Relaxed structures: Pbam Ru5Si3(110) on R-3m Bi2Se3(0001)

2 cells of Ru5Si3(110) on 6 of Bi2Se3(0001), with [001] along [1-210]; the film is strained by +3.3% and −2.8% in the plane and +0.0% along its normal. The learned potential PET-MAD placed the film on the substrate, for up to three pairs of terminations. DFT then relaxed up to 6 Å on each side of the interface, with the rest of the substrate held and the rest of the film rigid, and the same atoms of each slab alone.

The interface (36 Bi, 60 Ru, 54 Se and 36 Si atoms), relaxed in r2SCAN+rVV10:
186
Lattice="4.1476 0 0 0 21.5513 0 0 0 53.76" pbc="T T F"
Se 0.008 0.007 6.5
Se 2.082 3.599 6.5
Se 0.008 7.19 6.5
Se 2.082 10.782 6.5
Se 0.008 14.374 6.5
Se 2.082 17.966 6.5
Bi 2.08 1.204 8.039
Bi 0.006 4.795 8.039
Bi 2.08 8.387 8.039
Bi 0.006 11.979 8.039
Bi 2.08 15.571 8.039
Bi 0.006 19.163 8.039
Se 0.005 2.398 9.976
Se 2.079 5.99 9.976
Se 0.005 9.582 9.976
Se 2.079 13.174 9.976
Se 0.005 16.766 9.976
Se 2.079 20.358 9.976
Bi 0 0 11.895
Bi 2.074 3.592 11.895
Bi 0 7.184 11.895
Bi 2.074 10.776 11.895
Bi 0 14.368 11.895
Bi 2.074 17.959 11.895
Se 2.074 1.197 13.454
Se 0 4.789 13.454
Se 2.074 8.381 13.454
Se 0 11.973 13.454
Se 2.074 15.565 13.454
Se 0 19.157 13.454
Se 0 2.395 16.2
Se 2.074 5.987 16.2
Se 0 9.578 16.2
Se 2.074 13.17 16.2
Se 0 16.762 16.2
Se 2.074 20.354 16.2
Bi 0 0 17.759
Bi 2.074 3.592 17.759
Bi 0 7.184 17.759
Bi 2.074 10.776 17.759
Bi 0 14.368 17.759
Bi 2.074 17.959 17.759
Se 2.074 1.197 19.694
Se 0 4.789 19.694
Se 2.074 8.381 19.694
Se 0 11.973 19.694
Se 2.074 15.565 19.694
Se 0 19.157 19.694
Bi 0 2.395 21.63
Bi 2.074 5.987 21.63
Bi 0 9.578 21.63
Bi 2.074 13.17 21.63
Bi 0 16.762 21.63
Bi 2.074 20.354 21.63
Se 0 0 23.189
Se 2.074 3.592 23.189
Se 0 7.184 23.189
Se 2.074 10.776 23.189
Se 0 14.368 23.189
Se 2.074 17.959 23.189
Se 2.074 1.197 25.935
Se 0 4.789 25.935
Se 2.074 8.381 25.935
Se 0 11.973 25.935
Se 2.074 15.565 25.935
Se 0 19.157 25.935
Bi 0 2.395 27.494
Bi 2.074 5.987 27.494
Bi 0 9.578 27.494
Bi 2.074 13.17 27.494
Bi 0 16.762 27.494
Bi 2.074 20.354 27.494
Se 0.022 0.013 29.355
Se 2.031 3.565 29.393
Se 2.052 10.789 29.354
Se 0.043 14.34 29.394
Se 3.976 7.206 29.479
Se 2.247 17.981 29.48
Bi 2.362 1.515 31.211
Bi 1.954 8.463 31.183
Bi 3.865 12.286 31.211
Bi 0.118 19.237 31.184
Bi 3.977 4.21 32.015
Bi 2.249 14.982 32.011
Se 2.076 6.044 32.682
Se 0 16.815 32.682
Se 3.792 9.272 33.149
Se 2.432 20.045 33.153
Se 0.631 1.179 33.58
Se 1.447 11.956 33.581
Ru 3.187 2.811 34.26
Ru 3.042 13.586 34.26
Ru 3.167 0.083 35.029
Ru 3.015 5.497 34.992
Ru 3.059 10.859 35.028
Ru 3.212 16.271 34.993
Si 1.013 4.035 35.09
Si 1.07 14.812 35.089
Si 1.073 6.946 35.236
Si 1.018 17.72 35.236
Ru 3.223 8.244 35.378
Ru 3.021 19.018 35.379
Ru 1.047 1.769 35.888
Ru 1.033 12.545 35.889
Si 1.067 10.047 36.189
Si 1.012 20.823 36.189
Ru 3.112 3.529 36.845
Ru 3.119 14.304 36.845
Ru 1.011 5.334 37.066
Ru 1.072 16.109 37.066
Si 3.102 6.672 37.212
Si 3.129 17.447 37.213
Si 3.118 1.254 37.251
Si 3.111 12.03 37.25
Ru 1.055 8.015 37.483
Ru 3.118 9.737 37.539
Ru 1.029 18.79 37.482
Ru 3.112 20.513 37.54
Si 1.037 3.179 38.278
Si 1.047 13.954 38.278
Ru 1.039 0.695 38.455
Ru 1.044 11.47 38.455
Ru 3.102 5.086 38.978
Ru 3.127 15.861 38.979
Ru 3.115 2.442 39.485
Si 1.04 6.379 39.484
Ru 3.128 7.808 39.506
Ru 3.115 13.218 39.485
Si 1.043 17.155 39.484
Ru 3.104 18.584 39.506
Si 1.047 9.251 39.619
Si 1.037 20.027 39.618
Ru 3.116 10.528 40.036
Ru 3.116 21.304 40.036
Ru 1.041 4.153 40.535
Ru 1.041 14.929 40.535
Si 1.043 1.633 40.713
Si 1.043 12.409 40.713
Ru 3.119 5.894 41.493
Ru 1.042 7.67 41.547
Ru 3.119 16.67 41.493
Ru 1.042 18.446 41.547
Si 3.114 3.626 41.807
Si 3.115 9.011 41.808
Si 3.114 14.402 41.807
Si 3.115 19.787 41.808
Ru 3.116 1.355 42.124
Ru 1.043 10.357 42.07
Ru 3.116 12.131 42.124
Ru 1.043 21.132 42.07
Si 1.045 5.51 42.765
Si 1.045 16.285 42.765
Ru 1.042 3.038 43.052
Ru 1.042 13.814 43.052
Ru 3.115 7.483 43.561
Ru 3.115 18.259 43.561
Si 1.041 8.8 44.014
Si 1.041 19.576 44.014
Ru 3.115 4.771 44.102
Ru 3.115 10.179 44.117
Ru 3.115 15.546 44.102
Ru 3.115 20.954 44.117
Si 1.042 0.846 44.183
Si 1.042 11.621 44.183
Ru 3.117 2.104 44.643
Ru 3.117 12.88 44.643
Ru 1.04 6.541 44.96
Ru 1.04 17.317 44.96
Si 1.043 3.998 45.251
Si 1.043 14.774 45.251
Ru 3.115 8.29 46.105
Ru 1.042 10.009 46.104
Ru 3.115 19.065 46.105
Ru 1.042 20.784 46.104
Si 3.113 5.961 46.229
Si 3.113 16.737 46.229
Si 3.116 0.512 46.453
Ru 1.042 1.949 46.493
Si 3.116 11.287 46.453
Ru 1.042 12.725 46.493
Ru 3.119 3.644 46.683
Ru 3.119 14.42 46.683
Si 1.04 7.647 47.161
Si 1.04 18.423 47.161
Ru 1.039 5.225 47.358
Ru 1.039 16.001 47.358

The strained slab of Pbam Ru5Si3(110) alone (60 Ru and 36 Si atoms), relaxed in r2SCAN+rVV10:
96
Lattice="4.1476 0 0 0 21.5513 0 0 0 25.92" pbc="T T F"
Ru 3.117 2.674 6.586
Ru 3.117 13.45 6.585
Si 1.043 4.061 6.856
Si 1.043 14.836 6.856
Ru 3.116 5.49 7.068
Si 1.044 6.919 7.107
Ru 3.116 16.266 7.068
Si 1.043 17.695 7.107
Ru 3.115 0.187 7.194
Ru 3.114 10.963 7.194
Ru 3.12 8.257 7.422
Ru 3.118 19.033 7.422
Ru 1.042 1.8 7.878
Ru 1.042 12.575 7.878
Si 1.041 10.04 8.167
Si 1.042 20.817 8.168
Ru 3.117 3.541 8.898
Ru 3.116 14.316 8.898
Ru 1.042 5.257 9.016
Ru 1.042 16.033 9.016
Si 3.116 6.651 9.223
Si 3.116 17.426 9.223
Si 3.117 1.239 9.347
Si 3.117 12.014 9.347
Ru 1.043 7.953 9.453
Ru 1.043 18.729 9.453
Ru 3.116 9.702 9.582
Ru 3.117 20.477 9.582
Si 1.043 3.179 10.305
Si 1.043 13.955 10.305
Ru 1.043 0.695 10.475
Ru 1.043 11.471 10.475
Ru 3.116 5.089 11.008
Ru 3.116 15.864 11.008
Ru 3.117 2.439 11.52
Si 1.042 6.388 11.489
Ru 3.117 7.806 11.515
Ru 3.117 13.215 11.52
Si 1.042 17.163 11.489
Ru 3.116 18.581 11.515
Si 1.043 9.247 11.578
Si 1.043 20.022 11.578
Ru 3.117 10.529 12.06
Ru 3.117 21.304 12.06
Ru 1.042 4.154 12.559
Ru 1.042 14.93 12.559
Si 1.044 1.634 12.737
Si 1.044 12.41 12.737
Ru 3.12 5.895 13.517
Ru 3.12 16.67 13.517
Ru 1.043 7.671 13.571
Ru 1.043 18.447 13.571
Si 3.115 3.627 13.831
Si 3.116 9.012 13.832
Si 3.115 14.403 13.831
Si 3.116 19.788 13.832
Ru 3.117 1.356 14.148
Ru 1.044 10.357 14.093
Ru 3.117 12.131 14.148
Ru 1.044 21.133 14.093
Si 1.046 5.51 14.789
Si 1.046 16.286 14.789
Ru 1.043 3.039 15.076
Ru 1.043 13.815 15.076
Ru 3.116 7.484 15.585
Ru 3.116 18.26 15.585
Si 1.042 8.8 16.038
Si 1.042 19.576 16.038
Ru 3.116 4.772 16.126
Ru 3.116 10.179 16.141
Ru 3.116 15.547 16.126
Ru 3.116 20.955 16.141
Si 1.043 0.846 16.207
Si 1.043 11.622 16.207
Ru 3.118 2.105 16.667
Ru 3.118 12.88 16.667
Ru 1.041 6.542 16.984
Ru 1.041 17.318 16.984
Si 1.044 3.999 17.275
Si 1.044 14.775 17.275
Ru 3.116 8.29 18.129
Ru 1.043 10.009 18.128
Ru 3.116 19.066 18.129
Ru 1.043 20.785 18.128
Si 3.114 5.962 18.253
Si 3.114 16.738 18.253
Si 3.117 0.512 18.477
Ru 1.044 1.95 18.517
Si 3.117 11.288 18.477
Ru 1.044 12.725 18.517
Ru 3.119 3.645 18.706
Ru 3.119 14.42 18.706
Si 1.042 7.648 19.184
Si 1.042 18.424 19.184
Ru 1.04 5.226 19.382
Ru 1.04 16.002 19.382

The interface (36 Bi, 60 Ru, 54 Se and 36 Si atoms), relaxed in r2SCAN+rVV10:
186
Lattice="4.1476 0 0 0 21.5513 0 0 0 53.76" pbc="T T F"
Se 0.008 0.007 6.503
Se 2.082 3.599 6.503
Se 0.008 7.19 6.503
Se 2.082 10.782 6.503
Se 0.008 14.374 6.503
Se 2.082 17.966 6.503
Bi 2.08 1.204 8.042
Bi 0.006 4.795 8.042
Bi 2.08 8.387 8.042
Bi 0.006 11.979 8.042
Bi 2.08 15.571 8.042
Bi 0.006 19.163 8.042
Se 0.005 2.398 9.978
Se 2.079 5.99 9.978
Se 0.005 9.582 9.978
Se 2.079 13.174 9.978
Se 0.005 16.766 9.978
Se 2.079 20.358 9.978
Bi 0 0 11.897
Bi 2.074 3.592 11.897
Bi 0 7.184 11.897
Bi 2.074 10.776 11.897
Bi 0 14.368 11.897
Bi 2.074 17.959 11.897
Se 2.074 1.197 13.456
Se 0 4.789 13.456
Se 2.074 8.381 13.456
Se 0 11.973 13.456
Se 2.074 15.565 13.456
Se 0 19.157 13.456
Se 0 2.395 16.203
Se 2.074 5.987 16.203
Se 0 9.578 16.203
Se 2.074 13.17 16.203
Se 0 16.762 16.203
Se 2.074 20.354 16.203
Bi 0 0 17.761
Bi 2.074 3.592 17.761
Bi 0 7.184 17.761
Bi 2.074 10.776 17.761
Bi 0 14.368 17.761
Bi 2.074 17.959 17.761
Se 2.074 1.197 19.697
Se 0 4.789 19.697
Se 2.074 8.381 19.697
Se 0 11.973 19.697
Se 2.074 15.565 19.697
Se 0 19.157 19.697
Bi 0 2.395 21.632
Bi 2.074 5.987 21.632
Bi 0 9.578 21.632
Bi 2.074 13.17 21.632
Bi 0 16.762 21.632
Bi 2.074 20.354 21.632
Se 0 0 23.191
Se 2.074 3.592 23.191
Se 0 7.184 23.191
Se 2.074 10.776 23.191
Se 0 14.368 23.191
Se 2.074 17.959 23.191
Se 2.074 1.197 25.938
Se 0 4.789 25.938
Se 2.074 8.381 25.938
Se 0 11.973 25.938
Se 2.074 15.565 25.938
Se 0 19.157 25.938
Bi 0 2.395 27.496
Bi 2.074 5.987 27.496
Bi 0 9.578 27.496
Bi 2.074 13.17 27.496
Bi 0 16.762 27.496
Bi 2.074 20.354 27.496
Se 4.048 7.188 29.266
Se 2.11 10.792 29.312
Se 2.152 17.859 29.443
Se 4.114 21.5 29.412
Se 2.059 3.571 29.479
Se 4.12 14.49 29.72
Bi 1.91 8.213 30.981
Bi 0.151 19.244 30.997
Bi 2.301 15.735 31.639
Bi 1.771 1.422 31.744
Bi 0.61 12.084 31.716
Bi 1.224 5.291 31.841
Se 4.059 9.515 32.647
Se 2.273 20.299 32.697
Se 4.038 17.29 33.323
Se 3.296 2.943 33.519
Se 3.22 6.456 33.453
Se 3.234 13.656 33.498
Ru 1.197 2.099 34.545
Ru 1.2 12.841 34.53
Si 1.296 10.463 34.619
Si 1.063 21.299 34.639
Ru 3.059 8.602 34.872
Ru 3.384 19.411 34.898
Ru 3.317 16.721 35.709
Si 1.296 18.17 35.745
Ru 3.216 0.459 35.788
Ru 3.352 5.949 35.79
Si 1.168 7.402 35.828
Ru 3.334 11.212 35.76
Si 1.218 4.478 35.885
Si 1.221 15.231 35.852
Ru 3.293 3.191 36.099
Ru 3.269 13.953 36.065
Ru 1.196 20.296 36.732
Ru 1.251 9.556 36.778
Si 1.175 1.347 36.876
Si 1.227 12.12 36.861
Ru 3.32 7.839 37.604
Ru 3.266 18.609 37.587
Ru 1.212 16.857 37.748
Ru 1.242 6.073 37.812
Si 3.283 15.484 37.928
Si 3.301 4.691 37.979
Si 3.298 10.134 37.99
Si 3.283 20.9 37.984
Ru 1.215 3.398 38.188
Ru 3.287 12.436 38.237
Ru 1.211 14.185 38.172
Ru 3.281 1.654 38.253
Si 1.208 18.963 39.044
Si 1.224 8.204 39.051
Ru 1.211 10.713 39.238
Ru 1.215 21.47 39.215
Ru 3.291 6.298 39.718
Ru 3.297 17.069 39.695
Ru 3.288 3.57 40.242
Si 1.216 5.006 40.224
Ru 3.29 8.961 40.241
Ru 3.288 14.346 40.242
Si 1.216 15.782 40.224
Ru 3.29 19.737 40.241
Si 1.216 2.132 40.255
Si 1.216 12.908 40.255
Ru 3.289 0.856 40.775
Ru 3.289 11.632 40.775
Ru 1.215 7.231 41.274
Ru 1.215 18.006 41.274
Si 1.216 9.751 41.452
Si 1.216 20.526 41.452
Ru 3.293 5.49 42.232
Ru 3.293 16.266 42.232
Ru 1.216 3.713 42.286
Ru 1.216 14.489 42.286
Si 3.289 2.407 42.533
Si 3.288 7.771 42.495
Si 3.289 13.183 42.533
Si 3.288 18.547 42.495
Ru 1.217 1.026 42.787
Ru 3.291 10.051 42.833
Ru 1.217 11.802 42.787
Ru 3.291 20.827 42.833
Si 1.219 5.826 43.63
Si 1.219 16.602 43.63
Ru 1.215 8.385 43.762
Ru 1.215 19.161 43.762
Ru 3.291 3.956 44.342
Ru 3.291 14.732 44.342
Ru 3.291 1.213 44.743
Si 1.217 2.773 44.682
Ru 3.291 6.66 44.746
Ru 3.291 11.989 44.743
Si 1.217 13.549 44.682
Ru 3.291 17.436 44.746
Si 1.215 10.566 44.902
Si 1.215 21.342 44.902
Ru 3.288 9.285 45.357
Ru 3.288 20.06 45.357
Ru 1.218 5.051 45.947
Ru 1.218 15.827 45.947
Si 1.216 7.566 46.017
Si 1.216 18.342 46.017
Ru 1.217 1.585 46.724
Ru 1.217 12.36 46.724
Ru 3.293 2.895 46.756
Ru 3.293 13.671 46.756
Si 3.292 5.279 46.932
Si 3.292 16.054 46.932
Si 3.289 0.141 47.155
Ru 1.216 9.66 47.197
Si 3.289 10.916 47.155
Ru 1.216 20.435 47.197
Ru 3.288 7.562 47.331
Ru 3.288 18.338 47.331

The strained slab of Pbam Ru5Si3(110) alone (60 Ru and 36 Si atoms), relaxed in r2SCAN+rVV10:
96
Lattice="4.1476 0 0 0 21.5513 0 0 0 25.92" pbc="T T F"
Si 1.2 10.397 6.596
Si 1.2 21.173 6.596
Ru 1.2 2.004 6.815
Ru 1.2 12.78 6.815
Ru 3.274 8.668 7.066
Ru 3.274 19.444 7.066
Si 1.2 7.211 7.452
Si 1.2 17.987 7.452
Si 1.2 4.391 7.604
Si 1.2 15.167 7.604
Ru 3.274 5.897 7.711
Ru 3.274 16.673 7.711
Ru 3.274 0.424 7.754
Ru 3.274 11.199 7.754
Ru 3.273 3.203 8.089
Ru 3.273 13.979 8.089
Ru 1.2 9.344 8.706
Ru 1.2 20.12 8.706
Si 1.2 1.228 8.971
Si 1.2 12.004 8.971
Ru 1.2 6.11 9.643
Ru 3.274 7.806 9.568
Ru 1.2 16.885 9.643
Ru 3.274 18.581 9.568
Si 3.274 4.718 9.925
Si 3.274 15.494 9.925
Si 3.274 10.109 9.971
Si 3.274 20.884 9.971
Ru 3.274 1.656 10.209
Ru 1.2 3.446 10.154
Ru 3.274 12.432 10.209
Ru 1.2 14.221 10.154
Si 1.201 8.127 11.01
Si 1.201 18.903 11.01
Ru 1.2 10.651 11.158
Ru 1.2 21.427 11.158
Ru 3.273 6.289 11.674
Ru 3.273 17.065 11.674
Si 1.2 2.109 12.216
Ru 3.273 3.548 12.203
Si 1.2 4.984 12.185
Ru 3.274 8.938 12.202
Si 1.2 12.885 12.216
Ru 3.273 14.323 12.203
Si 1.2 15.76 12.185
Ru 3.274 19.714 12.202
Ru 3.274 0.833 12.736
Ru 3.274 11.609 12.736
Ru 1.199 7.208 13.235
Ru 1.199 17.984 13.235
Si 1.201 9.728 13.413
Si 1.201 20.504 13.413
Ru 1.2 3.691 14.247
Ru 3.277 5.468 14.193
Ru 1.2 14.467 14.247
Ru 3.277 16.243 14.193
Si 3.274 2.385 14.494
Si 3.272 7.748 14.456
Si 3.274 13.16 14.494
Si 3.272 18.524 14.456
Ru 1.202 1.004 14.748
Ru 1.202 11.78 14.748
Ru 3.275 10.028 14.794
Ru 3.275 20.804 14.794
Si 1.203 5.804 15.591
Si 1.203 16.579 15.591
Ru 1.2 8.362 15.723
Ru 1.2 19.138 15.723
Ru 3.275 3.934 16.303
Ru 3.275 14.709 16.303
Si 1.202 2.751 16.643
Si 1.202 13.526 16.643
Ru 3.275 1.191 16.704
Ru 3.276 6.637 16.707
Ru 3.275 11.966 16.704
Ru 3.276 17.413 16.707
Si 1.2 10.544 16.863
Si 1.2 21.32 16.863
Ru 3.273 9.262 17.318
Ru 3.273 20.038 17.318
Ru 1.203 5.029 17.908
Ru 1.203 15.804 17.908
Si 1.2 7.543 17.978
Si 1.2 18.319 17.978
Ru 1.202 1.562 18.685
Ru 3.278 2.873 18.717
Ru 1.202 12.338 18.685
Ru 3.278 13.648 18.717
Si 3.277 5.256 18.893
Si 3.277 16.032 18.893
Si 3.274 0.118 19.116
Si 3.274 10.894 19.116
Ru 1.2 9.637 19.158
Ru 1.2 20.413 19.158
Ru 3.272 7.539 19.293
Ru 3.272 18.315 19.293

The interface (36 Bi, 60 Ru, 54 Se and 36 Si atoms), relaxed in r2SCAN+rVV10:
186
Lattice="4.1476 0 0 0 21.5513 0 0 0 56" pbc="T T F"
Se 0.008 0.007 7.354
Se 2.082 3.599 7.354
Se 0.008 7.19 7.354
Se 2.082 10.782 7.354
Se 0.008 14.374 7.354
Se 2.082 17.966 7.354
Bi 2.08 1.204 8.893
Bi 0.006 4.795 8.893
Bi 2.08 8.387 8.893
Bi 0.006 11.979 8.893
Bi 2.08 15.571 8.893
Bi 0.006 19.163 8.893
Se 0.005 2.398 10.83
Se 2.079 5.99 10.83
Se 0.005 9.582 10.83
Se 2.079 13.174 10.83
Se 0.005 16.766 10.83
Se 2.079 20.358 10.83
Bi 0 0 12.749
Bi 2.074 3.592 12.749
Bi 0 7.184 12.749
Bi 2.074 10.776 12.749
Bi 0 14.368 12.749
Bi 2.074 17.959 12.749
Se 2.074 1.197 14.307
Se 0 4.789 14.307
Se 2.074 8.381 14.307
Se 0 11.973 14.307
Se 2.074 15.565 14.307
Se 0 19.157 14.307
Se 0 2.395 17.054
Se 2.074 5.987 17.054
Se 0 9.578 17.054
Se 2.074 13.17 17.054
Se 0 16.762 17.054
Se 2.074 20.354 17.054
Bi 0 0 18.613
Bi 2.074 3.592 18.613
Bi 0 7.184 18.613
Bi 2.074 10.776 18.613
Bi 0 14.368 18.613
Bi 2.074 17.959 18.613
Se 2.074 1.197 20.548
Se 0 4.789 20.548
Se 2.074 8.381 20.548
Se 0 11.973 20.548
Se 2.074 15.565 20.548
Se 0 19.157 20.548
Bi 0 2.395 22.484
Bi 2.074 5.987 22.484
Bi 0 9.578 22.484
Bi 2.074 13.17 22.484
Bi 0 16.762 22.484
Bi 2.074 20.354 22.484
Se 0 0 24.042
Se 2.074 3.592 24.042
Se 0 7.184 24.042
Se 2.074 10.776 24.042
Se 0 14.368 24.042
Se 2.074 17.959 24.042
Se 2.074 1.197 26.789
Se 0 4.789 26.789
Se 2.074 8.381 26.789
Se 0 11.973 26.789
Se 2.074 15.565 26.789
Se 0 19.157 26.789
Bi 0 2.395 28.348
Bi 2.074 5.987 28.348
Bi 0 9.578 28.348
Bi 2.074 13.17 28.348
Bi 0 16.762 28.348
Bi 2.074 20.354 28.348
Se 0.067 0.014 30.336
Se 2.171 3.546 30.273
Se 0.087 7.269 30.305
Se 2.009 10.788 30.334
Se 4.052 14.321 30.272
Se 1.989 18.045 30.303
Bi 0.13 4.82 32.048
Bi 1.945 15.595 32.045
Bi 1.982 1.154 32.251
Bi 0.091 11.924 32.252
Bi 2.22 8.44 32.363
Bi 3.997 19.215 32.363
Se 0.063 2.55 33.736
Se 2.268 5.889 33.73
Se 2.015 13.324 33.73
Se 3.956 16.665 33.726
Se 1.841 20.415 34.046
Se 0.232 9.637 34.054
Ru 0.876 3.264 35.967
Ru 1.229 14.044 35.965
Ru 2.98 5.384 36.073
Ru 3.278 16.158 36.075
Si 0.891 6.724 36.332
Si 1.218 17.495 36.332
Si 1.079 1.027 36.49
Ru 0.914 9.463 36.483
Si 1.034 11.807 36.491
Ru 1.197 20.234 36.481
Ru 2.989 8.113 36.618
Ru 3.268 18.886 36.621
Si 3.034 3.355 37.364
Si 3.221 14.128 37.364
Ru 3.152 0.833 37.478
Ru 3.11 11.607 37.479
Ru 0.97 5.014 37.99
Ru 1.14 15.79 37.993
Si 3.056 6.365 38.426
Si 3.203 17.14 38.429
Ru 1.053 2.44 38.626
Ru 0.988 7.755 38.596
Si 3.101 9.324 38.647
Ru 1.06 13.216 38.625
Ru 1.123 18.531 38.597
Si 3.159 20.1 38.647
Ru 1.034 10.499 39.02
Ru 1.078 21.276 39.019
Ru 3.095 4.199 39.616
Ru 3.164 14.973 39.616
Si 3.123 1.613 39.768
Si 3.137 12.387 39.768
Ru 1.036 5.857 40.533
Ru 3.104 7.592 40.544
Ru 1.077 16.633 40.534
Ru 3.156 18.368 40.546
Si 1.035 3.563 40.864
Si 1.047 8.972 40.851
Si 1.076 14.339 40.864
Si 1.065 19.748 40.851
Ru 1.056 1.27 41.145
Ru 3.13 10.271 41.091
Ru 1.056 12.045 41.145
Ru 3.13 21.047 41.091
Si 3.131 5.532 41.92
Si 3.131 16.307 41.92
Ru 3.13 3.012 42.098
Ru 3.13 13.788 42.098
Ru 1.056 7.413 42.604
Ru 1.056 18.188 42.604
Ru 1.056 4.737 43.138
Si 3.129 8.692 43.121
Ru 1.054 10.128 43.138
Ru 1.056 15.513 43.138
Si 3.129 19.467 43.121
Ru 1.054 20.904 43.138
Si 3.13 0.79 43.151
Si 3.13 11.566 43.151
Ru 1.055 2.067 43.672
Ru 1.055 12.842 43.672
Ru 3.129 6.455 44.141
Ru 3.129 17.231 44.141
Si 3.131 3.931 44.304
Si 3.131 14.707 44.304
Ru 1.058 8.231 45.117
Ru 1.058 19.007 45.117
Ru 3.131 10.046 45.164
Ru 3.131 20.822 45.164
Si 1.057 0.515 45.447
Si 1.055 5.915 45.362
Si 1.057 11.291 45.447
Si 1.055 16.69 45.362
Ru 3.131 1.938 45.697
Ru 1.058 3.635 45.748
Ru 3.131 12.713 45.697
Ru 1.058 14.411 45.748
Si 3.13 7.76 46.313
Si 3.13 18.535 46.313
Ru 3.13 5.201 46.592
Ru 3.13 15.977 46.592
Ru 1.057 9.692 47.276
Ru 1.057 20.468 47.276
Si 3.13 0.275 47.624
Ru 1.056 1.697 47.614
Ru 1.052 6.986 47.582
Si 3.13 11.051 47.624
Ru 1.056 12.473 47.614
Ru 1.052 17.762 47.582
Si 3.131 3.099 47.876
Si 3.131 13.874 47.876
Ru 1.061 4.438 48.296
Ru 1.061 15.213 48.296
Ru 3.129 8.646 48.404
Ru 3.129 19.422 48.404
Si 3.125 6.193 48.704
Si 3.125 16.969 48.704

The strained slab of Pbam Ru5Si3(110) alone (60 Ru and 36 Si atoms), relaxed in r2SCAN+rVV10:
96
Lattice="4.1476 0 0 0 21.5513 0 0 0 25.92" pbc="T T F"
Ru 1.059 3.444 6.557
Ru 1.059 14.221 6.556
Ru 3.134 5.42 6.771
Si 1.059 6.732 6.791
Ru 3.133 16.194 6.772
Si 1.059 17.506 6.791
Si 1.058 1.125 7
Si 1.058 11.903 7
Ru 3.133 8.171 7.177
Ru 1.059 9.509 7.214
Ru 3.133 18.945 7.177
Ru 1.059 20.283 7.214
Si 3.132 3.324 7.943
Si 3.132 14.097 7.943
Ru 3.132 0.814 8.002
Ru 3.132 11.588 8.002
Ru 1.059 5.055 8.607
Ru 1.059 15.83 8.607
Si 3.133 6.362 9.016
Si 3.133 17.137 9.017
Ru 1.059 2.455 9.172
Ru 1.059 7.767 9.185
Si 3.132 9.339 9.23
Ru 1.059 13.23 9.171
Ru 1.059 18.543 9.185
Si 3.132 20.115 9.229
Ru 1.058 10.518 9.624
Ru 1.058 21.294 9.623
Ru 3.133 4.189 10.189
Ru 3.133 14.964 10.189
Si 3.133 1.598 10.317
Si 3.133 12.373 10.316
Ru 1.059 5.867 11.133
Ru 3.133 7.603 11.117
Ru 1.059 16.643 11.133
Ru 3.133 18.379 11.117
Si 1.059 3.575 11.442
Si 1.059 8.982 11.442
Si 1.059 14.351 11.442
Si 1.059 19.758 11.442
Ru 1.059 1.288 11.733
Ru 3.132 10.289 11.678
Ru 1.059 12.063 11.733
Ru 3.132 21.065 11.678
Si 3.134 5.55 12.508
Si 3.134 16.325 12.508
Ru 3.132 3.03 12.685
Ru 3.132 13.806 12.685
Ru 1.058 7.431 13.191
Ru 1.058 18.206 13.191
Si 3.132 0.809 13.739
Ru 1.058 4.755 13.725
Si 3.132 8.71 13.708
Ru 1.057 10.146 13.726
Si 3.132 11.584 13.739
Ru 1.058 15.531 13.725
Si 3.132 19.485 13.708
Ru 1.057 20.922 13.726
Ru 1.058 2.085 14.259
Ru 1.058 12.86 14.259
Ru 3.132 6.473 14.729
Ru 3.132 17.249 14.729
Si 3.133 3.949 14.892
Si 3.133 14.725 14.892
Ru 1.06 8.249 15.704
Ru 1.06 19.025 15.704
Ru 3.133 10.064 15.751
Ru 3.133 20.84 15.751
Si 1.058 5.933 15.95
Si 1.058 16.708 15.95
Si 1.06 0.533 16.034
Si 1.06 11.309 16.034
Ru 3.134 1.956 16.285
Ru 1.061 3.653 16.335
Ru 3.134 12.731 16.285
Ru 1.061 14.429 16.335
Si 3.133 7.778 16.9
Si 3.133 18.553 16.9
Ru 3.132 5.219 17.18
Ru 3.132 15.995 17.18
Ru 1.06 9.71 17.864
Ru 1.06 20.486 17.864
Si 3.132 0.293 18.211
Ru 1.059 1.715 18.201
Ru 1.054 7.004 18.169
Si 3.132 11.069 18.211
Ru 1.059 12.491 18.201
Ru 1.054 17.78 18.169
Si 3.134 3.117 18.463
Si 3.134 13.893 18.463
Ru 1.064 4.456 18.883
Ru 1.064 15.231 18.883
Ru 3.131 8.665 18.992
Ru 3.131 19.44 18.992
Si 3.128 6.211 19.291
Si 3.128 16.987 19.291
